Tetragonal MgAt2 from first principles

MgAt2 was derived from ZnAt2 (I-42d; itself a constructed crystal) by replacing Zn by Mg.

Method
Structure relaxed by HSE06 in our DFT code. Also run on that structure: mTASK (VASP). Relaxed separately: r2SCAN (our DFT code) and the machine-learned potential PET-MAD-S 1.6.

Computing times, on virtual CPUs of a shared Intel Xeon server
Method | k-points | One run
HSE06 (our DFT code) | 4×4×4 | 2.1 min on 6 CPUs
r2SCAN (our DFT code) | 6×6×6 | 4.2 min on 1 CPU
mTASK (VASP) | 6×6×6 | not given
r2SCAN+rVV10 (VASP) | 6×6×6 | not given
HISS (our DFT code) | 3×3×3 | 96 s on 2 CPUs
PET-MAD-S 1.6 | n/a | under 1 s on 1 CPU
One run is the wall time to compute the 6-atom cell from scratch, at fixed geometry with those k-points, plus any analysis of its bands, orbitals and charges, which differs between methods. Semilocal runs correct the energies, forces and stresses of HSE06 (our DFT code) and HISS (our DFT code) for a coarse k-mesh, and a single run's time leaves them out.

Spin-orbit coupling splits the 6p bands of At by 2 eV or more, so the gaps, masses and densities of states of a method without it are rough. mTASK is a more strongly nonlocal form of the meta-GGA TASK, made for the gaps of low-dimensional materials.

Structure
data_MgAt2
_symmetry_space_group_name_H-M 'I-42d'
_symmetry_Int_Tables_number 122
_cell_length_a 6.91
_cell_length_b 6.91
_cell_length_c 12.112
_cell_angle_alpha 90
_cell_angle_beta 90
_cell_angle_gamma 90
loop_
_atom_site_label
_atom_site_fract_x
_atom_site_fract_y
_atom_site_fract_z
Mg1 0 0 0
At1 0.25 0.2575 0.375

Mg has 4 At at 2.84 Å.

Stability
At 0 K, PBEsol in our DFT code finds no imaginary vibration at the zone centre.

Properties
Property | Method and value
Band gap (eV) | HSE06 gives 3.55, r2SCAN gives 3.14, mTASK gives 5.64
Formation energy (eV/atom) | HSE06 gives −1.299, r2SCAN gives −1.221, PET-MAD-S 1.6 gives −1.063
Volume per atom (Å³) | HSE06 gives 48.20, r2SCAN gives 46.02, PET-MAD-S 1.6 gives 43.91
Bulk modulus (GPa) | HSE06 gives 5, r2SCAN gives 7, PET-MAD-S 1.6 gives 10
Harmonic-mean electron mass (m_e) | HSE06 gives 0.253, r2SCAN gives 0.240, mTASK gives 0.361
Harmonic-mean hole mass (m_e) | HSE06 gives 0.82, r2SCAN gives 0.80

In HSE06 the gap is direct. PBEsol in our DFT code disagrees on the harmonic-mean hole mass, giving 0.57 m_e.